Relaxed structures: amorphous SiO2/HfO2 with an oxide layer of 75% Ga and 25% Sr

Each slab has the added oxide between SiO2 below and HfO2 above. Learned potentials melted, quenched and relaxed it. DFT then relaxed only its middle, for up to 12 steps.

A slab (Ga6Hf24O107Si24Sr2), relaxed in r2SCAN:
163
Lattice="10.5 0 0 0 10.5 0 0 0 29" pbc="T T F"
O 3.771 7.743 5.44
O 9.585 5.311 5.543
O 9.933 0.17 5.718
O 9.465 2.635 5.666
O 1.26 6.575 5.717
O 5.697 9.625 5.72
O 1.648 9.165 5.818
O 7.476 1.032 6.081
Si 2.315 7.725 6.136
O 9.752 8.157 6.096
O 6.062 6.858 6.211
Si 5.131 8.196 6.227
Si 10.224 6.617 6.281
Si 9.016 1.282 6.434
O 4.958 1.707 6.417
Si 0.182 9.459 6.434
Si 6.038 0.501 6.543
Si 9.757 3.975 6.471
O 5.662 4.224 6.785
O 0.708 3.971 7.189
Si 4.71 3.021 7.355
O 3.136 3.356 7.383
Si 5.891 5.716 7.385
O 8.655 4.036 7.66
O 2.402 7.455 7.746
O 4.741 8.423 7.798
O 9.818 6.382 7.853
O 0.458 9.829 8.009
O 6.136 0.165 8.103
O 9.345 1.273 8.055
Si 1.774 3.389 8.254
O 4.539 5.926 8.277
O 7.151 5.95 8.374
Si 8.667 5.42 8.494
Si 3.788 7.325 8.553
O 1.317 1.88 8.685
Si 0.189 0.711 8.843
O 5.104 2.772 8.899
Si 6.144 0.255 9.723
O 2.195 3.935 9.725
O 8.912 5.432 10.079
O 3.717 7.548 10.136
O 7.233 9.662 10.052
O 10.394 0.272 10.397
Si 5.719 3.059 10.366
O 6.547 1.67 10.479
O 4.689 10.444 10.461
O 6.769 4.209 10.757
O 6.608 6.849 10.82
Si 7.596 5.548 11.014
Si 2.813 3.226 11.078
O 4.408 3.566 11.21
O 2.836 1.598 11.314
O 1.28 8.74 11.344
Ga 7.496 8.53 11.366
Ga 4.904 7.459 11.464
O 9.241 8.45 11.493
Si 10.405 9.558 11.522
Si 3.998 0.557 11.807
O 1.895 3.889 12.201
O 8.202 5.861 12.471
O 6.046 8.632 12.501
Ga 2.273 8.329 12.739
O 5.153 1.202 12.793
O 3.426 9.887 12.789
O 3.815 7.357 12.96
O 10.311 10.124 13.103
O 9.912 3.945 13.329
Si 1.047 4.086 13.54
Si 8.665 4.942 13.698
O 1.254 5.632 14.002
O 7.389 4.034 14.084
Hf 4.891 8.935 14.147
Si 5.301 1.568 14.394
O 1.401 8.441 14.403
Si 0.063 9.411 14.546
O 1.523 2.936 14.585
O 4.684 3.036 14.618
Ga 5.794 4.432 14.932
O 9.072 5.777 15.03
O 5.347 6.245 14.987
O 4.538 0.252 15.102
O 6.743 1.378 15.137
O 9.594 8.156 15.066
O 6.497 8.954 15.395
Hf 0.527 6.451 15.615
O 3.762 8.213 15.665
O 0.18 10.455 15.763
Si 4.199 6.705 16.035
Ga 7.975 7.992 15.969
Sr 8.656 3.459 16.225
O 3.009 5.622 16.163
Ga 1.454 3.234 16.334
O 0.402 4.712 16.54
O 6.398 4.357 16.648
Hf 6.484 0.18 16.804
Sr 2.671 10.293 16.772
O 8.321 9.49 17.043
O 0.363 2.107 17.423
O 7.723 6.961 17.486
O 1.366 7.062 17.529
O 4.908 1.207 17.58
O 7.945 1.516 17.579
O 4.703 6.802 17.638
Hf 9.752 0.278 17.703
O 2.728 3.229 17.704
Hf 2.763 5.395 18.216
Hf 6.462 5.467 18.234
O 0.766 9.781 18.372
O 6.114 9.297 18.526
O 7.932 4.226 18.79
O 4.667 4.492 18.874
O 3.11 9.206 18.886
Hf 4.464 2.476 19.018
Hf 1.215 8.096 19.243
Hf 8.06 8.336 19.208
Hf 1.159 2.77 19.289
O 1.261 4.67 19.255
Hf 4.656 8.188 19.31
Hf 8.01 2.42 19.414
O 8.801 10.096 19.383
O 9.82 7.377 19.694
O 2.797 1.709 19.82
O 9.898 1.86 19.789
O 2.91 6.801 19.783
O 6.396 6.924 19.829
O 6.207 1.785 19.853
O 1.065 2.919 21.471
O 4.571 2.918 21.465
O 8.069 2.919 21.468
O 1.07 8.17 21.481
O 4.572 8.171 21.481
O 8.074 8.173 21.482
O 1.07 0.392 21.668
O 4.57 0.391 21.667
O 8.07 0.392 21.675
O 1.072 5.644 21.669
O 4.571 5.644 21.664
O 8.071 5.647 21.669
Hf 2.82 1.508 21.951
Hf 6.32 1.507 21.953
Hf 9.819 1.51 21.957
Hf 2.822 6.761 21.962
Hf 6.321 6.762 21.961
Hf 9.821 6.762 21.963
Hf 4.57 4.171 23.049
Hf 1.07 4.173 23.055
Hf 8.069 4.171 23.053
Hf 1.07 9.426 23.064
Hf 4.569 9.425 23.064
Hf 8.07 9.424 23.067
O 2.821 2.88 23.42
O 6.319 2.877 23.422
O 9.816 2.879 23.428
O 2.82 8.132 23.435
O 6.322 8.129 23.437
O 9.823 8.132 23.438
O 2.82 0.075 23.485
O 6.317 0.073 23.489
O 9.821 0.075 23.489
O 2.822 5.32 23.482
O 6.318 5.319 23.482
O 9.82 5.32 23.483

A slab (Ga6Hf24O107Si24Sr2), relaxed in r2SCAN:
163
Lattice="10.5 0 0 0 10.5 0 0 0 29" pbc="T T F"
O 0.125 0.099 5.315
O 0.422 7.996 5.372
O 2.744 9.601 5.522
O 8.546 9.056 5.618
O 8.246 1.367 5.739
Si 1.164 9.407 5.78
O 7.656 3.997 5.923
O 8.871 6.288 5.882
Si 9.131 0.048 6.021
Si 9.46 7.758 6.102
O 4.395 0.877 6.471
O 6.388 6.367 6.459
O 4.925 8.612 6.536
Si 7.792 2.586 6.729
Si 7.702 5.45 6.658
Si 3.871 9.848 6.706
O 3.899 6.18 7.179
Si 5.206 7.167 7.219
O 3.931 3.467 7.283
O 6.352 2.299 7.382
O 1.158 9.436 7.392
Si 4.771 2.083 7.515
O 9.624 7.905 7.738
O 9.299 10.493 7.651
O 8.867 2.793 7.94
Si 3.706 4.853 8.115
Si 10.282 9.322 8.198
O 7.91 5.144 8.263
O 3.472 9.816 8.294
O 2.251 5.004 8.813
O 5.641 7.363 8.784
O 10.325 4.456 8.917
O 4.45 1.598 9.028
Si 8.786 3.986 9.051
O 4.746 4.98 9.356
Si 3.726 0.259 9.556
O 10.464 9.608 9.765
Si 1.052 4.678 9.893
O 2.212 0.557 9.975
Si 5.361 6.33 10.014
O 8.44 4.253 10.614
Si 1.194 10.046 10.718
O 0.81 6.04 10.768
O 4.499 10.04 10.779
O 0.999 3.324 10.914
O 4.404 7.326 10.875
O 6.439 5.788 11.052
O 1.854 8.614 11.12
O 8.601 7.049 11.429
Si 4.962 8.697 11.545
Si 7.946 5.525 11.568
O 6.551 8.692 11.62
Si 1.33 7.198 11.778
O 0.867 0.566 11.937
Si 0.435 2.188 11.977
O 9.319 1.926 12.072
O 8.842 9.751 12.165
Si 8.013 8.348 12.262
O 2.58 6.426 12.48
Si 8.718 0.671 12.996
O 5.45 3.338 13.047
O 0.415 7.656 13.014
O 8.155 5.07 13.088
O 4.304 8.559 13.067
O 7.159 0.889 13.336
O 1.016 2.564 13.449
Si 3.618 7.106 13.505
O 4.786 6.019 13.627
O 7.839 7.965 13.813
Si 4.924 4.471 14.06
Ga 6.093 2.029 14.19
O 9.603 0.559 14.379
Ga 0.847 1.054 14.588
Ga 1.129 8.358 14.588
O 4.312 1.376 14.691
O 3.444 3.958 14.673
Ga 7.748 4.839 14.838
Sr 0.735 4.667 14.895
O 2.816 7.468 14.865
O 1.731 10.03 15.088
O 6.008 4.462 15.234
O 9.104 3.641 15.309
Si 3.397 2.492 15.43
O 10.34 7.637 15.607
Sr 4.608 9.546 15.582
Hf 8.405 8.009 15.696
O 1.798 2.267 15.856
O 6.808 2.141 15.988
O 7.718 6.207 16.122
O 7.064 9.423 16.18
Ga 8.467 2.646 16.707
O 3.969 2.64 16.927
Ga 5.741 2.465 17.466
O 0.793 4.508 17.645
O 5.449 0.476 17.726
O 8.662 1.089 17.727
O 8.49 4.202 17.906
O 5.905 4.361 17.931
O 8.475 7.979 17.917
O 5.94 7.763 17.994
O 3.185 7.874 17.977
O 2.649 0.742 18.103
Hf 2.086 2.848 18.084
O 0.668 7.793 18.101
O 3.181 4.587 18.203
Hf 7.096 5.95 18.177
Hf 6.95 9.562 18.191
Hf 1.877 9.431 18.392
Hf 1.822 6.139 18.472
O 0.365 2.447 19.143
O 5.515 2.416 19.398
Hf 9.716 4.246 19.445
Hf 4.329 0.753 19.481
Hf 9.484 0.967 19.547
Hf 4.556 7.772 19.541
Hf 9.69 7.862 19.491
O 0.273 9.818 19.489
Hf 4.617 4.309 19.565
O 0.341 6.001 19.803
O 5.659 6.045 19.775
O 8.349 6.09 19.832
O 5.536 9.578 19.774
O 3.057 2.623 19.923
O 8.272 9.681 19.896
O 3.016 9.5 20.011
O 8.48 2.652 20.099
O 3.082 6.234 20.055
O 4.236 0.857 21.646
O 4.235 7.857 21.648
O 9.488 0.859 21.657
O 4.236 4.364 21.651
O 9.487 4.361 21.658
O 9.488 7.856 21.657
O 1.709 0.857 21.843
O 6.96 0.859 21.847
O 1.706 4.361 21.838
O 6.961 4.359 21.848
O 1.706 7.855 21.844
O 6.96 7.859 21.85
Hf 2.825 2.61 22.125
Hf 8.078 2.608 22.138
Hf 2.826 6.109 22.13
Hf 8.078 6.111 22.141
Hf 2.824 9.607 22.127
Hf 8.076 9.609 22.14
Hf 0.243 0.857 23.238
Hf 5.486 0.857 23.232
Hf 0.244 4.358 23.239
Hf 5.49 4.359 23.235
Hf 0.241 7.856 23.242
Hf 5.485 7.858 23.236
O 4.193 2.61 23.6
O 9.447 2.609 23.612
O 4.192 6.117 23.609
O 9.445 6.114 23.618
O 4.193 9.61 23.601
O 9.449 9.61 23.611
O 1.39 2.611 23.655
O 6.634 2.608 23.659
O 1.39 6.104 23.662
O 6.633 6.107 23.663
O 1.391 9.605 23.661
O 6.634 9.609 23.663

A slab (Ga6Hf24O107Si24Sr2), relaxed in r2SCAN:
163
Lattice="10.5 0 0 0 10.5 0 0 0 29" pbc="T T F"
O 7.008 1.477 5.404
O 7.602 4.289 5.437
O 7.91 9.407 5.489
O 3.692 1.853 5.604
O 3.615 4.779 5.705
O 8.846 6.849 5.662
O 2.352 7.379 5.78
O 5.194 10.15 5.808
O 0.074 8.82 6.013
Si 6.789 10.482 6.048
O 2.514 9.981 6.106
Si 7.038 2.917 6.174
Si 9.007 8.393 6.215
Si 7.943 5.652 6.309
Si 3.836 0.393 6.358
Si 3.943 3.288 6.359
Si 2.973 6.073 6.527
Si 1.629 8.667 6.5
O 6.534 6.389 6.622
O 5.534 3.272 6.715
O 8.116 2.613 7.34
O 1.665 5.462 7.278
O 4.109 6.675 7.533
O 2.869 3.189 7.588
O 8.678 5.124 7.673
O 6.96 10.434 7.669
O 8.649 8.45 7.814
O 0.127 3.354 7.892
O 3.984 0.674 7.964
Si 5.672 6.67 7.953
Si 1.584 4.051 8.056
O 1.655 8.47 8.127
Si 9.042 3.619 8.188
O 6.181 8.06 8.649
Si 7.398 9.168 8.589
O 5.913 5.393 8.921
Si 3.898 1.13 9.501
O 1.822 4.343 9.631
O 8.934 3.381 9.787
Si 1.56 8.589 9.775
O 2.487 1.815 9.936
O 5.028 2.232 9.926
O 7.728 9.321 10.145
O 3.066 8.178 10.315
O 1.011 9.941 10.35
Si 5.996 5.59 10.536
O 4.18 10.462 10.522
O 0.618 7.438 10.595
Si 2.04 3.144 10.681
O 7.138 6.668 10.911
O 4.517 6.033 11.074
Si 9.648 3.657 11.227
O 6.18 4.128 11.182
O 9.968 5.232 11.29
Si 7.1 8.273 11.279
Si 4.011 9.063 11.284
O 0.633 2.915 11.448
Si 5.15 2.913 11.384
O 5.542 8.581 11.466
O 3.47 3.641 11.558
Si 0.569 6.307 11.737
O 2.016 5.63 11.985
Si 3.56 5.307 12.139
O 8.632 3.171 12.362
Sr 10.363 9.558 12.401
O 8.075 8.603 12.494
O 5.3 2.161 12.736
O 3.433 9.173 12.793
O 0.178 6.867 13.222
O 4.117 5.319 13.611
Si 8.178 3.806 13.827
O 6.949 4.819 13.773
Ga 4.704 9.153 14.117
O 6.091 10.439 14.051
O 5.986 7.8 14.154
Ga 7.542 9.183 14.183
O 9.536 4.608 14.253
Ga 5.931 1.761 14.44
O 9.122 10.272 14.369
Ga 5.752 5.992 14.488
Si 10.045 6.116 14.601
O 7.727 2.452 14.677
O 8.76 7.073 14.866
O 4.989 2.367 15.836
Sr 3.235 4.104 15.785
O 4.083 9.318 15.801
Hf 8.788 0.986 15.949
O 0.548 6.024 15.851
O 10.294 2.18 16.002
O 5.123 5.695 16.122
O 7.524 9.26 16.095
Ga 8.447 7.713 16.497
Ga 2.931 10.136 16.89
O 7.06 0.958 17.218
O 2.103 1.156 17.416
Hf 5.919 9.28 17.504
O 7.055 7.27 17.594
O 1.586 4.031 17.685
O 9.605 0.569 17.806
O 6.799 4.041 17.794
O 9.669 7.457 17.794
O 4.562 0.351 17.908
Hf 5.647 2.333 17.929
O 4.257 4.025 17.94
O 9.56 4.062 17.924
Hf 0.366 2.3 17.988
Hf 0.267 5.679 17.955
O 4.667 7.716 18.025
Hf 5.626 5.747 18.111
O 2.254 9.194 18.336
O 1.884 6.101 19.076
O 7.027 9.369 19.117
Hf 8.321 0.528 19.362
Hf 3.077 0.683 19.413
Hf 8.136 4 19.38
Hf 2.873 4.105 19.358
Hf 8.328 7.554 19.432
Hf 3.204 7.718 19.376
O 7.041 2.199 19.498
O 1.785 2.325 19.613
O 7.088 5.814 19.623
O 4.341 2.266 19.741
O 9.583 2.279 19.795
O 4.302 5.812 19.811
O 9.647 5.862 19.807
O 9.417 9.289 19.939
O 4.136 9.423 20.012
O 3.131 0.587 21.511
O 8.381 0.57 21.511
O 3.132 4.081 21.505
O 8.381 4.071 21.505
O 3.131 7.59 21.508
O 8.381 7.574 21.509
O 0.41 0.581 21.707
O 5.66 0.579 21.704
O 0.41 4.078 21.707
O 5.66 4.078 21.701
O 0.408 7.583 21.708
O 5.66 7.582 21.703
Hf 4.545 2.329 21.99
Hf 9.796 2.328 21.992
Hf 4.548 5.83 21.986
Hf 9.798 5.827 21.992
Hf 4.544 9.331 21.993
Hf 9.794 9.33 21.995
Hf 1.881 0.583 23.098
Hf 7.13 0.573 23.095
Hf 1.886 4.081 23.093
Hf 7.133 4.073 23.091
Hf 1.883 7.584 23.095
Hf 7.131 7.574 23.094
O 0.735 2.333 23.523
O 3.179 2.336 23.466
O 5.984 2.327 23.518
O 8.425 2.322 23.463
O 0.741 5.833 23.518
O 3.181 5.833 23.459
O 5.988 5.827 23.515
O 8.43 5.818 23.464
O 0.734 9.335 23.524
O 3.176 9.335 23.468
O 5.983 9.326 23.521
O 8.425 9.319 23.469

A slab (Ga6Hf24O107Si24Sr2), relaxed in r2SCAN:
163
Lattice="10.5 0 0 0 10.5 0 0 0 29" pbc="T T F"
O 0.666 5.363 5.275
O 9.705 2.914 5.357
O 2.442 7.147 5.645
O 4.953 0.424 5.716
O 10.183 0.298 5.784
O 7.594 1.298 5.795
O 0.193 8.203 5.882
O 2.316 9.972 5.882
Si 9.18 1.547 6.134
Si 10.303 4.247 6.091
O 4.221 5.457 6.124
Si 0.956 6.766 6.099
O 5.508 2.968 6.251
O 4.506 8.368 6.344
Si 0.749 9.684 6.347
Si 6.073 1.426 6.398
O 6.653 5.391 6.389
Si 3.874 9.891 6.419
O 9.153 5.271 6.55
Si 3.725 6.947 6.581
Si 5.353 4.503 6.768
O 0.578 3.699 7.412
Si 7.882 5.614 7.394
O 9.308 1.839 7.732
O 0.909 6.389 7.698
O 6.154 0.969 7.964
O 7.91 7.113 8.045
O 0.769 9.697 7.981
O 3.804 10.355 7.983
O 3.369 6.848 8.177
O 5.13 4.514 8.389
Si 10.492 2.656 8.508
O 7.689 4.542 8.615
Si 4.909 0.551 8.932
O 1.204 1.643 8.886
Si 2.011 6.292 8.884
Si 1.072 0.018 9.356
Si 6.357 4.76 9.481
O 4.409 1.993 9.564
O 2.273 4.85 9.622
Si 7.671 7.417 9.649
O 9.882 3.352 9.833
O 1.394 7.205 10.035
O 6.834 8.733 10.03
O 6.69 6.199 10.162
O 10.23 10.146 10.286
O 4.965 10.184 10.269
O 2.276 10.256 10.324
O 9.037 7.759 10.45
O 6.209 3.675 10.646
Si 4.921 2.754 10.883
Si 5.665 9.027 11.105
Si 2.391 4.47 11.202
Si 9.772 8.972 11.306
Si 10.137 3.827 11.359
O 10.201 5.469 11.396
O 3.739 3.675 11.509
Si 0.85 6.645 11.452
O 1.231 3.391 11.64
O 4.95 7.718 11.688
O 5.219 1.692 12.023
Sr 2.314 1.126 12.118
O 2.136 5.818 12.092
O 0.411 8.032 12.12
O 9.216 3.117 12.428
O 9.091 9.648 12.598
O 5.998 9.716 12.598
Si 5.588 0.694 13.233
Hf 5.235 7.589 13.681
O 6.932 1.271 13.911
Ga 8.139 2.863 13.872
O 1.304 10.265 13.892
O 4.141 0.51 13.95
O 7.07 4.304 13.954
O 4.862 5.728 14.01
Ga 10.17 9.434 14.084
O 3.61 8.245 14.558
Si 5.702 4.546 14.728
O 6.949 7.626 14.711
O 4.764 3.204 14.766
Ga 2.894 9.926 14.755
O 10.251 7.727 14.852
O 8.767 2.232 15.453
O 8.913 9.777 15.53
Ga 7.762 0.732 15.62
Sr 1.83 7.18 15.92
Hf 8.518 7.714 15.853
Ga 3.523 3.14 16.009
O 6.118 0.101 16.234
O 2.435 1.749 16.202
O 5.918 4.941 16.32
O 2.662 4.738 16.424
O 2.306 9.71 16.513
O 9.126 5.947 16.713
Si 2.157 0.599 17.297
O 7.589 8.267 17.751
O 4.539 8.503 17.839
O 4.225 3.179 17.928
O 0.091 8.672 17.88
Hf 6.133 9.73 17.913
O 8.037 0.396 18.045
O 0.69 0.916 18.015
O 7.676 3.254 18.046
Hf 5.937 4.452 18.186
Hf 9.17 4.756 18.21
O 0.597 3.91 18.273
Hf 2.566 4.654 18.349
Ga 9.696 10.187 18.412
O 2.035 6.559 18.542
O 3.134 0.719 18.609
O 4.387 5.621 18.991
O 7.308 5.653 18.971
O 5.888 0.749 19.363
Hf 4.065 7.575 19.437
Hf 7.715 1.867 19.52
O 9.688 6.267 19.478
Hf 0.639 7.695 19.49
Hf 4.286 1.956 19.606
Hf 0.502 2.319 19.588
Hf 7.846 7.436 19.583
O 9.55 0.94 19.895
O 2.46 3.201 20
O 5.913 3.256 20.028
O 5.979 8.364 20.017
O 9.334 3.404 20.062
O 2.423 8.609 20.094
O 9.361 8.768 20.087
O 0.67 2.163 21.712
O 4.173 2.16 21.707
O 7.672 2.164 21.707
O 0.679 7.414 21.694
O 4.173 7.412 21.705
O 7.672 7.414 21.698
O 0.678 4.688 21.896
O 4.176 4.688 21.897
O 7.676 4.692 21.895
O 0.676 9.943 21.891
O 4.177 9.939 21.904
O 7.674 9.942 21.898
Hf 2.426 3.573 22.191
Hf 5.926 3.574 22.186
Hf 9.425 3.576 22.192
Hf 2.425 8.825 22.183
Hf 5.926 8.826 22.188
Hf 9.425 8.829 22.177
Hf 0.675 0.908 23.292
Hf 4.176 0.911 23.293
Hf 7.676 0.913 23.291
Hf 0.678 6.165 23.28
Hf 4.177 6.159 23.288
Hf 7.677 6.164 23.283
O 9.427 7.46 23.648
O 2.425 2.205 23.667
O 5.923 2.205 23.662
O 9.419 2.209 23.669
O 2.428 5.015 23.712
O 5.927 5.013 23.711
O 9.428 5.019 23.71
O 2.42 7.457 23.658
O 5.929 7.454 23.66
O 2.422 10.262 23.711
O 5.928 10.263 23.719
O 9.428 10.265 23.708

A slab (Ga6Hf24O107Si24Sr2), relaxed in r2SCAN:
163
Lattice="10.5 0 0 0 10.5 0 0 0 29" pbc="T T F"
O 9.567 7.525 5.235
O 6.724 8.22 5.213
O 1.742 6.793 5.691
O 4.538 7.1 5.734
Si 8.147 7.855 6.003
Si 0.199 6.823 6.213
Si 5.357 8.448 6.152
O 7.968 3.675 6.383
O 10.166 5.298 6.463
Si 3.17 6.574 6.463
O 4.016 9.436 6.494
O 6.979 1.038 6.676
O 5.403 3.307 6.663
O 3.407 5.007 6.714
O 7.877 6.436 6.847
O 8.493 9.266 6.785
Si 6.842 2.643 7.011
Si 8.683 5.002 7.069
O 6.141 8.973 7.509
Si 7.304 10.127 7.496
Si 4.506 4.257 7.63
O 0.11 7.643 7.615
O 3.148 7.397 7.867
Si 3.329 9.028 7.942
O 1.824 9.548 8.192
O 5.345 5.358 8.543
O 6.963 2.756 8.621
O 3.683 3.305 8.641
O 8.854 4.557 8.642
Si 0.592 8.653 8.779
O 7.638 0.006 9.023
O 9.391 1.949 9.269
O 4.172 9.455 9.258
O 10.077 9.801 9.262
Si 8.338 3.192 9.393
Si 9.013 0.414 9.773
O 5.692 7.388 9.92
Si 3.158 3.769 10.113
Si 5.344 5.801 10.083
O 1.648 4.351 10.183
O 0.744 7.902 10.224
Si 5.02 8.773 10.459
O 4.042 5.052 10.664
O 3.304 2.426 10.946
O 8.098 3.327 10.955
O 6.556 5.368 11.071
O 6.243 9.636 11.061
O 8.572 0.166 11.334
Sr 8.109 7.597 11.462
O 4.114 8.169 11.648
O 10.088 4.784 11.688
Si 1.198 4.883 11.673
O 3.665 0.125 11.808
Si 0.943 7.792 11.873
O 1.685 6.38 11.968
Si 2.958 1.515 12.223
Si 7.134 10.471 12.198
Si 8.978 3.742 12.271
O 1.448 1.214 12.637
O 1.846 8.909 12.592
Si 3.418 9.254 12.631
O 6.481 1.317 12.705
O 1.952 3.991 12.729
Si 6.528 5.209 12.723
O 10.105 7.826 12.785
O 9.427 2.473 13.063
O 7.99 4.679 13.146
O 6.465 6.75 13.177
O 5.431 4.233 13.347
O 7.429 9.319 13.305
O 3.749 2.139 13.534
Ga 5.591 2.406 13.848
Ga 0.192 1.544 13.927
O 4.113 9.367 14.046
Ga 2.526 3.453 14.288
Ga 6.82 8.026 14.503
O 0.104 5.772 14.789
Hf 10.406 7.736 15.043
O 10.03 0.3 15.068
O 1.027 2.672 15.12
O 8.361 7.432 15.372
O 6.166 2.608 15.548
O 5.484 7.666 15.645
O 1.85 8.493 15.621
Ga 3.346 9.675 15.652
Sr 5.295 5.12 15.785
O 3.284 3.807 15.859
O 3.156 0.898 16.033
Ga 10.449 5.162 16.515
Si 9.893 0.132 16.686
Hf 2.157 2.335 16.819
O 9.628 9.043 16.782
O 0.357 6.938 16.939
Si 5.315 7.736 17.346
O 4 8.959 17.273
O 4 6.465 17.376
O 0.787 0.674 17.455
O 8.702 0.865 17.532
Hf 6.164 2.37 17.525
O 1.001 4.044 17.517
O 8.849 5.215 17.541
Hf 2.279 7.576 17.461
Hf 8.251 7.551 17.519
O 6.465 6.434 17.655
O 6.623 8.871 17.685
O 5.241 3.997 18.015
O 5.133 0.898 18.103
O 2.29 2.276 18.91
O 1.727 6.244 18.921
O 1.538 8.793 18.903
O 7.52 2.73 18.981
O 9.242 7.561 19.205
O 4.994 7.751 19.189
Hf 5.106 5.659 19.27
Hf 5.293 9.815 19.252
Hf 1.638 0.386 19.415
Hf 8.635 4.396 19.352
Hf 1.543 4.146 19.46
Hf 8.703 1.158 19.572
O 9.996 2.813 19.639
Hf 0.516 7.37 19.969
O 3.39 4.804 20.08
O 6.889 5.128 20.081
O 10.383 5.255 20.147
O 3.422 10.272 20.077
O 7.018 10.448 20.064
O 10.308 10.448 20.102
O 1.597 1.202 21.743
O 5.109 1.203 21.741
O 8.602 1.209 21.741
O 1.606 6.451 21.736
O 5.101 6.454 21.738
O 8.601 6.456 21.735
O 1.603 3.922 21.932
O 5.102 3.924 21.928
O 8.602 3.929 21.936
O 1.6 9.174 21.933
O 5.101 9.176 21.937
O 8.601 9.179 21.932
Hf 3.352 5.04 22.219
Hf 6.851 5.043 22.218
Hf 10.353 5.04 22.218
Hf 3.351 10.288 22.224
Hf 6.851 10.294 22.225
Hf 10.351 10.294 22.224
Hf 1.601 2.455 23.326
Hf 5.103 2.456 23.323
Hf 8.602 2.456 23.327
Hf 1.6 7.702 23.322
Hf 5.101 7.703 23.324
Hf 8.6 7.706 23.32
O 3.354 1.159 23.693
O 6.856 1.161 23.701
O 10.349 1.161 23.701
O 3.353 3.601 23.749
O 6.849 3.604 23.747
O 10.353 3.603 23.75
O 3.352 6.407 23.694
O 6.851 6.41 23.693
O 10.354 6.41 23.69
O 10.35 8.851 23.749
O 3.348 8.85 23.752
O 6.852 8.852 23.75

A slab (Ga6Hf24O107Si24Sr2), relaxed in r2SCAN:
163
Lattice="10.5 0 0 0 10.5 0 0 0 29" pbc="T T F"
O 8.241 4.316 5.288
O 5.349 4.508 5.42
O 0.232 5.026 5.407
O 10.277 2.437 5.809
O 2.716 5.594 5.821
O 0.695 7.567 5.877
Si 9.689 3.949 5.993
Si 6.854 4.629 6.102
O 0.072 10.287 6.056
O 8.18 1.117 6.249
Si 1.188 6.043 6.224
O 2.595 9.152 6.236
Si 3.985 4.705 6.346
O 5.634 1.477 6.469
Si 0.996 9.025 6.544
Si 9.772 1.103 6.607
O 3.477 3.138 6.584
O 6.851 6.189 6.612
O 5.046 8.304 7.049
Si 7.044 1.832 7.164
Si 4.295 1.884 7.281
O 6.988 3.467 7.254
Si 3.743 9.258 7.385
O 3.729 0.395 7.599
O 9.613 4.097 7.62
O 4.532 5.652 7.596
Si 5.669 6.847 7.551
O 0.929 5.877 7.835
O 0.747 9.041 8.155
O 9.845 1.242 8.259
O 7.288 1.22 8.66
O 4.702 2.615 8.666
Si 10.188 5.199 8.659
O 3.22 8.6 8.778
O 8.946 6.193 8.943
O 6.398 7.083 8.976
Si 8.713 1.206 9.42
O 2.528 3.387 9.494
Si 1.726 8.859 9.485
Si 7.535 6.2 9.759
Si 3.824 2.546 9.991
O 0.123 4.448 9.977
O 7.107 4.63 10.011
O 8.91 10.395 10.347
O 3.882 0.937 10.439
O 8.752 2.519 10.364
O 1.478 7.552 10.431
O 1.459 10.187 10.459
Si 1.451 3.824 10.624
Si 7.793 3.609 11.078
O 7.819 6.781 11.239
O 1.095 2.397 11.289
O 1.982 5.064 11.515
Si 1.252 0.806 11.642
O 4.007 2.968 11.59
Si 1.397 6.582 11.75
O 6.682 2.803 11.92
Si 3.954 1.354 12.033
Si 9.019 10.255 11.969
O 8.651 4.465 12.162
O 10.34 6.442 12.168
O 10.358 0.605 12.441
Si 8.771 6.087 12.371
O 9.211 8.792 12.521
O 7.738 0.505 12.591
O 2.546 0.84 12.671
O 5.183 0.984 12.981
Si 6.686 1.626 13.034
O 2.232 7.172 12.99
O 8.355 6.528 13.858
Hf 9.793 8.293 14.391
O 7.106 2.129 14.498
O 0.933 9.427 14.497
Si 2.132 6.831 14.612
O 2.92 5.431 14.924
Sr 9.646 1.967 14.979
O 0.575 6.817 15.011
O 8.905 10.094 15.045
O 3.723 0.441 15.476
O 2.981 7.911 15.491
Sr 2.83 2.848 15.625
Ga 7.628 6.161 15.633
O 4.994 3.99 15.748
O 5.889 6.871 15.849
Ga 6.589 3.2 15.934
Ga 4.454 5.722 15.874
Hf 2.178 9.714 15.922
O 0.614 3.724 16.037
O 7.988 4.397 16.007
O 8.624 7.672 16.095
O 1.052 0.961 16.42
Ga 8.046 9.383 16.416
Ga 5.02 0.165 16.686
O 6.34 9.386 17.049
O 5.966 1.738 17.085
O 9.107 2.297 17.593
Hf 10.485 4.168 17.731
O 4.074 6.221 17.703
O 1.121 9.185 17.784
O 3.923 9.504 17.774
O 8.999 9.862 17.934
O 3.505 2.436 17.974
Hf 5.612 7.598 17.975
Hf 0.151 0.677 18.137
O 6.924 6.088 18.062
O 9.867 6.171 18.066
Ga 0.268 7.706 18.549
O 1.737 4.666 18.806
O 0.553 2.566 18.908
Hf 5.33 2.307 18.961
O 6.776 3.61 19.175
Hf 3.14 5.899 19.438
Hf 8.277 6.21 19.427
Hf 2.854 9.361 19.429
O 1.728 0.538 19.49
O 6.885 0.969 19.511
Hf 8.381 2.534 19.468
O 1.827 7.517 19.518
O 6.948 8.052 19.493
Hf 2.427 2.56 19.573
Hf 7.914 9.772 19.618
O 9.267 4.371 19.881
O 4.329 7.747 19.87
O 9.482 7.922 19.934
O 9.447 0.727 20.024
O 4.204 0.93 20.025
O 4.114 4.098 19.988
O 3.029 2.542 21.62
O 8.279 2.536 21.62
O 3.028 6.037 21.619
O 8.278 6.04 21.619
O 3.027 9.536 21.618
O 8.277 9.538 21.621
O 0.308 2.537 21.816
O 5.557 2.537 21.817
O 0.306 6.033 21.816
O 5.557 6.039 21.815
O 0.304 9.536 21.816
O 5.558 9.538 21.816
Hf 4.445 0.787 22.1
Hf 9.693 0.787 22.102
Hf 4.443 4.288 22.103
Hf 9.693 4.285 22.103
Hf 4.443 7.788 22.102
Hf 9.692 7.784 22.102
Hf 1.781 2.537 23.206
Hf 7.031 2.537 23.206
Hf 1.78 6.034 23.206
Hf 7.029 6.038 23.205
Hf 1.779 9.535 23.203
Hf 7.031 9.537 23.207
O 0.636 0.787 23.629
O 3.077 0.789 23.571
O 5.885 0.787 23.631
O 8.328 0.79 23.578
O 0.634 4.285 23.632
O 3.077 4.29 23.578
O 5.884 4.289 23.63
O 8.325 4.288 23.575
O 0.636 7.785 23.626
O 3.078 7.787 23.576
O 5.886 7.79 23.629
O 8.328 7.787 23.578
